Relaxed surfaces of Rh2ReC3Ti2Mo (P63mc)

Miller indices refer to the conventional cell with roughly a = 3.0 Å, c = 27.8 Å. A slab's termination, or an adsorbate's site, needn't be the most stable one. Unless it was free, the lattice is the bulk crystal's, which may come from another functional.

A (0001) slab (6 C, 2 Mo, 2 Re, 4 Rh and 4 Ti atoms), relaxed in r2SCAN with the first 9 atoms held:
18
Lattice="2.9379 0 0 -1.469 2.5443 0 0 0 40.3922" pbc="T T F"
Rh 0 0 6.127
Re 0 1.696 8.127
C 0 0 9.33
Ti 1.469 0.848 10.68
C 0 1.696 11.924
Ti 0 0 13.221
C 1.469 0.848 14.517
Mo 0 1.696 15.737
Rh 1.469 0.848 17.835
Rh 0 0 20.056
Re 1.469 0.848 22.087
C 0 0 23.291
Ti 0 1.696 24.631
C 1.469 0.848 25.882
Ti 0 0 27.17
C 0 1.696 28.47
Mo 1.469 0.848 29.704
Rh 0 1.696 31.717

A (0001) slab with H2O added as an adsorbate (42 C, 2 H, 14 Mo, 1 O, 14 Re, 28 Rh and 28 Ti atoms), relaxed in r2SCAN with the first 63 atoms held:
129
Lattice="-1.469 7.633 0 -7.3448 2.5443 0 0 0 40.3922" pbc="T T F"
Rh -2.938 1.696 6.169
Rh -7.345 4.241 6.169
Rh -4.407 4.241 6.169
Rh -1.469 4.241 6.169
Rh -5.876 6.785 6.169
Rh -2.938 6.785 6.169
Rh -7.345 9.329 6.169
Mo -1.469 0.848 8.182
Mo -5.876 3.392 8.182
Mo -2.938 3.392 8.182
Mo -7.345 5.937 8.182
Mo -4.407 5.937 8.182
Mo -1.469 5.937 8.182
Mo -5.876 8.481 8.182
C -2.938 1.696 9.417
C -7.345 4.241 9.417
C -4.407 4.241 9.417
C -1.469 4.241 9.417
C -5.876 6.785 9.417
C -2.938 6.785 9.417
C -7.345 9.329 9.417
Ti 0 0 10.714
Ti -4.407 2.544 10.714
Ti -1.469 2.544 10.714
Ti -5.876 5.089 10.714
Ti -2.938 5.089 10.714
Ti -7.345 7.633 10.714
Ti -4.407 7.633 10.714
C -1.469 0.848 12.011
C -5.876 3.392 12.011
C -2.938 3.392 12.011
C -7.345 5.937 12.011
C -4.407 5.937 12.011
C -1.469 5.937 12.011
C -5.876 8.481 12.011
Ti -2.938 1.696 13.255
Ti -7.345 4.241 13.255
Ti -4.407 4.241 13.255
Ti -1.469 4.241 13.255
Ti -5.876 6.785 13.255
Ti -2.938 6.785 13.255
Ti -7.345 9.329 13.255
C 0 0 14.601
C -4.407 2.544 14.601
C -1.469 2.544 14.601
C -5.876 5.089 14.601
C -2.938 5.089 14.601
C -7.345 7.633 14.601
C -4.407 7.633 14.601
Re -1.469 0.848 15.809
Re -5.876 3.392 15.809
Re -2.938 3.392 15.809
Re -7.345 5.937 15.809
Re -4.407 5.937 15.809
Re -1.469 5.937 15.809
Re -5.876 8.481 15.809
Rh 0 0 17.835
Rh -4.407 2.544 17.835
Rh -1.469 2.544 17.835
Rh -5.876 5.089 17.835
Rh -2.938 5.089 17.835
Rh -7.345 7.633 17.835
Rh -4.407 7.633 17.835
Rh -1.468 0.847 20.058
Rh -5.876 3.391 20.059
Rh -2.938 3.391 20.058
Rh -7.345 5.936 20.058
Rh -4.407 5.935 20.058
Rh -1.469 5.935 20.059
Rh -5.875 8.48 20.059
Mo -2.937 1.695 22.157
Mo -7.345 4.24 22.157
Mo -4.407 4.239 22.157
Mo -1.469 4.239 22.157
Mo -5.876 6.784 22.157
Mo -2.938 6.784 22.157
Mo -7.345 9.328 22.157
C -1.469 0.847 23.377
C -5.875 3.391 23.377
C -2.938 3.391 23.377
C -7.345 5.936 23.377
C -4.407 5.935 23.377
C -1.469 5.936 23.377
C -5.876 8.48 23.377
Ti -4.407 2.543 24.677
Ti -1.469 2.543 24.68
Ti -5.876 5.087 24.677
Ti -2.938 5.088 24.678
Ti -7.344 7.632 24.677
Ti -4.407 7.632 24.678
Ti -1.469 7.631 24.676
C -2.938 1.695 25.973
C -7.345 4.239 25.973
C -4.406 4.239 25.97
C -1.469 4.239 25.973
C -5.876 6.783 25.97
C -2.938 6.784 25.97
C -7.345 9.328 25.97
Ti -1.47 0.844 27.215
Ti -5.876 3.391 27.212
Ti -2.939 3.393 27.216
Ti -7.343 5.936 27.216
Ti -4.407 5.936 27.216
Ti -1.468 5.936 27.212
Ti -5.875 8.48 27.212
C -4.404 2.547 28.563
C -1.469 2.544 28.573
C -5.88 5.089 28.563
C -2.937 5.082 28.565
C -7.344 7.628 28.564
C -4.403 7.634 28.562
C -1.473 7.631 28.561
Re -2.944 1.694 29.775
Re -7.34 4.235 29.775
Re -4.41 4.243 29.763
Re -1.467 4.245 29.78
Re -5.872 6.784 29.761
Re -2.939 6.781 29.761
Re -7.345 9.328 29.764
Rh -4.437 2.541 31.773
Rh -1.468 2.542 31.799
Rh -5.852 5.085 31.775
Rh -2.956 5.116 31.777
Rh -4.421 7.616 31.773
Rh -7.324 7.66 31.775
Rh -8.797 10.16 31.771
O -1.465 2.403 34.057
H -2.2 1.789 34.199
H -0.664 1.878 34.203

A (0001) slab with H2O added as an adsorbate (42 C, 2 H, 14 Mo, 1 O, 14 Re, 28 Rh and 28 Ti atoms), relaxed in r2SCAN with the first 63 atoms held:
129
Lattice="-1.469 7.633 0 -7.3448 2.5443 0 0 0 40.3922" pbc="T T F"
Rh 0 0 6.127
Rh -4.407 2.544 6.127
Rh -1.469 2.544 6.127
Rh -5.876 5.089 6.127
Rh -2.938 5.089 6.127
Rh -7.345 7.633 6.127
Rh -4.407 7.633 6.127
Re -2.938 1.696 8.127
Re -7.345 4.241 8.127
Re -4.407 4.241 8.127
Re -1.469 4.241 8.127
Re -5.876 6.785 8.127
Re -2.938 6.785 8.127
Re -7.345 9.329 8.127
C 0 0 9.33
C -4.407 2.544 9.33
C -1.469 2.544 9.33
C -5.876 5.089 9.33
C -2.938 5.089 9.33
C -7.345 7.633 9.33
C -4.407 7.633 9.33
Ti -1.469 0.848 10.68
Ti -5.876 3.392 10.68
Ti -2.938 3.392 10.68
Ti -7.345 5.937 10.68
Ti -4.407 5.937 10.68
Ti -1.469 5.937 10.68
Ti -5.876 8.481 10.68
C -2.938 1.696 11.924
C -7.345 4.241 11.924
C -4.407 4.241 11.924
C -1.469 4.241 11.924
C -5.876 6.785 11.924
C -2.938 6.785 11.924
C -7.345 9.329 11.924
Ti 0 0 13.221
Ti -4.407 2.544 13.221
Ti -1.469 2.544 13.221
Ti -5.876 5.089 13.221
Ti -2.938 5.089 13.221
Ti -7.345 7.633 13.221
Ti -4.407 7.633 13.221
C -1.469 0.848 14.517
C -5.876 3.392 14.517
C -2.938 3.392 14.517
C -7.345 5.937 14.517
C -4.407 5.937 14.517
C -1.469 5.937 14.517
C -5.876 8.481 14.517
Mo -2.938 1.696 15.737
Mo -7.345 4.241 15.737
Mo -4.407 4.241 15.737
Mo -1.469 4.241 15.737
Mo -5.876 6.785 15.737
Mo -2.938 6.785 15.737
Mo -7.345 9.329 15.737
Rh -1.469 0.848 17.835
Rh -5.876 3.392 17.835
Rh -2.938 3.392 17.835
Rh -7.345 5.937 17.835
Rh -4.407 5.937 17.835
Rh -1.469 5.937 17.835
Rh -5.876 8.481 17.835
Rh -4.406 2.544 20.058
Rh -1.469 2.543 20.058
Rh -5.875 5.088 20.058
Rh -2.937 5.088 20.059
Rh -7.345 7.631 20.058
Rh -4.406 7.632 20.058
Rh -1.468 7.632 20.058
Re -1.468 0.847 22.092
Re -5.875 3.391 22.092
Re -2.937 3.391 22.092
Re -7.344 5.935 22.092
Re -4.406 5.935 22.092
Re -1.468 5.935 22.092
Re -5.875 8.48 22.091
C -4.406 2.543 23.296
C -1.468 2.543 23.296
C -5.875 5.087 23.296
C -2.937 5.087 23.296
C -7.344 7.631 23.295
C -4.406 7.631 23.296
C -1.468 7.631 23.296
Ti -2.938 1.695 24.637
Ti -7.344 4.239 24.636
Ti -4.406 4.239 24.636
Ti -1.469 4.239 24.635
Ti -5.874 6.784 24.636
Ti -2.937 6.783 24.635
Ti -7.344 9.327 24.636
C -1.469 0.847 25.887
C -5.874 3.391 25.887
C -2.937 3.391 25.885
C -7.344 5.936 25.887
C -4.406 5.935 25.885
C -1.468 5.935 25.885
C -5.875 8.48 25.886
Ti -4.406 2.543 27.177
Ti -1.467 2.543 27.175
Ti -5.875 5.087 27.175
Ti -2.937 5.087 27.178
Ti -7.344 7.632 27.176
Ti -4.406 7.631 27.177
Ti -1.469 7.632 27.176
C -2.934 1.695 28.477
C -7.344 4.239 28.468
C -4.408 4.239 28.477
C -1.468 4.238 28.476
C -5.875 6.781 28.475
C -2.936 6.785 28.476
C -7.346 9.329 28.477
Mo -1.465 0.849 29.71
Mo -5.878 3.392 29.711
Mo -2.938 3.39 29.71
Mo -7.344 5.931 29.709
Mo -4.407 5.937 29.707
Mo -1.466 5.935 29.707
Mo -5.874 8.479 29.713
Rh -2.965 1.694 31.726
Rh -7.344 4.242 31.742
Rh -4.378 4.242 31.726
Rh -1.485 4.262 31.725
Rh -5.861 6.806 31.724
Rh -2.949 6.758 31.726
Rh -7.329 9.306 31.724
O -7.337 4.115 34.072
H -0.76 0.994 34.19
H -6.572 3.535 34.185

A (0001) slab with NH3 added as an adsorbate (42 C, 3 H, 14 Mo, 1 N, 14 Re, 28 Rh and 28 Ti atoms), relaxed in r2SCAN with the first 63 atoms held:
130
Lattice="-1.469 7.633 0 -7.3448 2.5443 0 0 0 40.3922" pbc="T T F"
Rh -2.938 1.696 6.169
Rh -7.345 4.241 6.169
Rh -4.407 4.241 6.169
Rh -1.469 4.241 6.169
Rh -5.876 6.785 6.169
Rh -2.938 6.785 6.169
Rh -7.345 9.329 6.169
Mo -1.469 0.848 8.182
Mo -5.876 3.392 8.182
Mo -2.938 3.392 8.182
Mo -7.345 5.937 8.182
Mo -4.407 5.937 8.182
Mo -1.469 5.937 8.182
Mo -5.876 8.481 8.182
C -2.938 1.696 9.417
C -7.345 4.241 9.417
C -4.407 4.241 9.417
C -1.469 4.241 9.417
C -5.876 6.785 9.417
C -2.938 6.785 9.417
C -7.345 9.329 9.417
Ti 0 0 10.714
Ti -4.407 2.544 10.714
Ti -1.469 2.544 10.714
Ti -5.876 5.089 10.714
Ti -2.938 5.089 10.714
Ti -7.345 7.633 10.714
Ti -4.407 7.633 10.714
C -1.469 0.848 12.011
C -5.876 3.392 12.011
C -2.938 3.392 12.011
C -7.345 5.937 12.011
C -4.407 5.937 12.011
C -1.469 5.937 12.011
C -5.876 8.481 12.011
Ti -2.938 1.696 13.255
Ti -7.345 4.241 13.255
Ti -4.407 4.241 13.255
Ti -1.469 4.241 13.255
Ti -5.876 6.785 13.255
Ti -2.938 6.785 13.255
Ti -7.345 9.329 13.255
C 0 0 14.601
C -4.407 2.544 14.601
C -1.469 2.544 14.601
C -5.876 5.089 14.601
C -2.938 5.089 14.601
C -7.345 7.633 14.601
C -4.407 7.633 14.601
Re -1.469 0.848 15.809
Re -5.876 3.392 15.809
Re -2.938 3.392 15.809
Re -7.345 5.937 15.809
Re -4.407 5.937 15.809
Re -1.469 5.937 15.809
Re -5.876 8.481 15.809
Rh 0 0 17.835
Rh -4.407 2.544 17.835
Rh -1.469 2.544 17.835
Rh -5.876 5.089 17.835
Rh -2.938 5.089 17.835
Rh -7.345 7.633 17.835
Rh -4.407 7.633 17.835
Rh -1.469 0.848 20.058
Rh -5.876 3.393 20.058
Rh -2.938 3.392 20.058
Rh -7.345 5.936 20.058
Rh -4.406 5.937 20.058
Rh -1.469 5.936 20.058
Rh -5.876 8.481 20.058
Mo -2.938 1.696 22.157
Mo -7.345 4.24 22.157
Mo -4.407 4.24 22.157
Mo -1.469 4.241 22.157
Mo -5.876 6.785 22.157
Mo -2.938 6.785 22.157
Mo -7.345 9.329 22.157
C -1.469 0.848 23.377
C -5.876 3.392 23.377
C -2.938 3.392 23.378
C -7.345 5.937 23.378
C -4.407 5.937 23.378
C -1.469 5.937 23.377
C -5.876 8.481 23.378
Ti 0 0 24.68
Ti -4.407 2.544 24.678
Ti -1.469 2.545 24.678
Ti -5.875 5.089 24.677
Ti -2.938 5.088 24.678
Ti -7.345 7.632 24.677
Ti -4.407 7.633 24.677
C -2.938 1.696 25.97
C -7.345 4.24 25.974
C -4.407 4.24 25.97
C -1.469 4.241 25.97
C -5.876 6.785 25.97
C -2.938 6.785 25.974
C -7.345 9.329 25.974
Ti -1.47 0.85 27.216
Ti -5.874 3.393 27.216
Ti -2.938 3.392 27.217
Ti -7.345 5.937 27.212
Ti -4.407 5.937 27.212
Ti -1.47 5.935 27.216
Ti -5.876 8.481 27.212
C 0 0 28.569
C -4.412 2.546 28.565
C -1.468 2.539 28.565
C -5.874 5.085 28.564
C -2.934 5.092 28.565
C -7.349 7.633 28.564
C -4.405 7.637 28.564
Re -2.94 1.698 29.763
Re -7.342 4.245 29.777
Re -4.404 4.242 29.763
Re -1.47 4.237 29.763
Re -5.876 6.785 29.766
Re -2.943 6.785 29.777
Re -7.342 9.325 29.777
Rh 0 0 31.812
Rh -4.376 2.55 31.777
Rh -1.489 2.569 31.777
Rh -5.856 5.113 31.774
Rh -2.949 5.059 31.777
Rh -7.333 7.603 31.774
Rh -4.438 7.638 31.774
N 0 0 33.978
H -0.821 0.487 34.318
H -6.513 3.012 34.318
H -1.48 6.678 34.318

A (0001) slab with NH3 added as an adsorbate (42 C, 3 H, 14 Mo, 1 N, 14 Re, 28 Rh and 28 Ti atoms), relaxed in r2SCAN with the first 63 atoms held:
130
Lattice="-1.469 7.633 0 -7.3448 2.5443 0 0 0 40.3922" pbc="T T F"
Rh 0 0 6.127
Rh -4.407 2.544 6.127
Rh -1.469 2.544 6.127
Rh -5.876 5.089 6.127
Rh -2.938 5.089 6.127
Rh -7.345 7.633 6.127
Rh -4.407 7.633 6.127
Re -2.938 1.696 8.127
Re -7.345 4.241 8.127
Re -4.407 4.241 8.127
Re -1.469 4.241 8.127
Re -5.876 6.785 8.127
Re -2.938 6.785 8.127
Re -7.345 9.329 8.127
C 0 0 9.33
C -4.407 2.544 9.33
C -1.469 2.544 9.33
C -5.876 5.089 9.33
C -2.938 5.089 9.33
C -7.345 7.633 9.33
C -4.407 7.633 9.33
Ti -1.469 0.848 10.68
Ti -5.876 3.392 10.68
Ti -2.938 3.392 10.68
Ti -7.345 5.937 10.68
Ti -4.407 5.937 10.68
Ti -1.469 5.937 10.68
Ti -5.876 8.481 10.68
C -2.938 1.696 11.924
C -7.345 4.241 11.924
C -4.407 4.241 11.924
C -1.469 4.241 11.924
C -5.876 6.785 11.924
C -2.938 6.785 11.924
C -7.345 9.329 11.924
Ti 0 0 13.221
Ti -4.407 2.544 13.221
Ti -1.469 2.544 13.221
Ti -5.876 5.089 13.221
Ti -2.938 5.089 13.221
Ti -7.345 7.633 13.221
Ti -4.407 7.633 13.221
C -1.469 0.848 14.517
C -5.876 3.392 14.517
C -2.938 3.392 14.517
C -7.345 5.937 14.517
C -4.407 5.937 14.517
C -1.469 5.937 14.517
C -5.876 8.481 14.517
Mo -2.938 1.696 15.737
Mo -7.345 4.241 15.737
Mo -4.407 4.241 15.737
Mo -1.469 4.241 15.737
Mo -5.876 6.785 15.737
Mo -2.938 6.785 15.737
Mo -7.345 9.329 15.737
Rh -1.469 0.848 17.835
Rh -5.876 3.392 17.835
Rh -2.938 3.392 17.835
Rh -7.345 5.937 17.835
Rh -4.407 5.937 17.835
Rh -1.469 5.937 17.835
Rh -5.876 8.481 17.835
Rh 0 0 20.058
Rh -4.407 2.545 20.058
Rh -1.469 2.544 20.058
Rh -5.876 5.089 20.058
Rh -2.938 5.089 20.058
Rh -7.345 7.633 20.058
Rh -4.406 7.633 20.058
Re -1.469 0.848 22.09
Re -5.876 3.392 22.09
Re -2.938 3.392 22.091
Re -7.345 5.936 22.09
Re -4.407 5.937 22.091
Re -1.469 5.937 22.091
Re -5.876 8.481 22.09
C 0 0 23.295
C -4.407 2.544 23.294
C -1.469 2.544 23.295
C -5.876 5.089 23.295
C -2.938 5.089 23.295
C -7.345 7.633 23.294
C -4.407 7.633 23.294
Ti -2.939 1.697 24.635
Ti -7.345 4.241 24.634
Ti -4.406 4.241 24.634
Ti -1.469 4.241 24.634
Ti -5.875 6.785 24.635
Ti -2.938 6.784 24.634
Ti -7.345 9.328 24.635
C -1.47 0.848 25.885
C -5.875 3.392 25.885
C -2.938 3.392 25.883
C -7.345 5.937 25.885
C -4.407 5.937 25.883
C -1.469 5.937 25.883
C -5.876 8.481 25.884
Ti -0.001 0.001 27.173
Ti -4.406 2.544 27.175
Ti -1.468 2.544 27.173
Ti -5.876 5.088 27.173
Ti -2.938 5.089 27.177
Ti -7.345 7.633 27.175
Ti -4.407 7.633 27.175
C -2.934 1.697 28.475
C -7.345 4.241 28.461
C -4.408 4.24 28.475
C -1.468 4.239 28.475
C -5.877 6.782 28.475
C -2.937 6.786 28.475
C -7.347 9.332 28.475
Mo -1.463 0.851 29.704
Mo -5.881 3.396 29.704
Mo -2.938 3.39 29.706
Mo -7.345 5.93 29.704
Mo -4.409 5.938 29.706
Mo -1.466 5.938 29.706
Mo -5.876 8.481 29.71
Rh -2.969 1.696 31.723
Rh -4.372 4.245 31.725
Rh -1.49 4.268 31.725
Rh -5.86 6.812 31.723
Rh -2.952 6.753 31.725
Rh -7.329 9.302 31.723
Rh -7.345 4.241 31.755
N -7.345 4.241 33.966
H -0.816 2.186 34.314
H -7.361 3.289 34.314
H -6.513 4.703 34.314
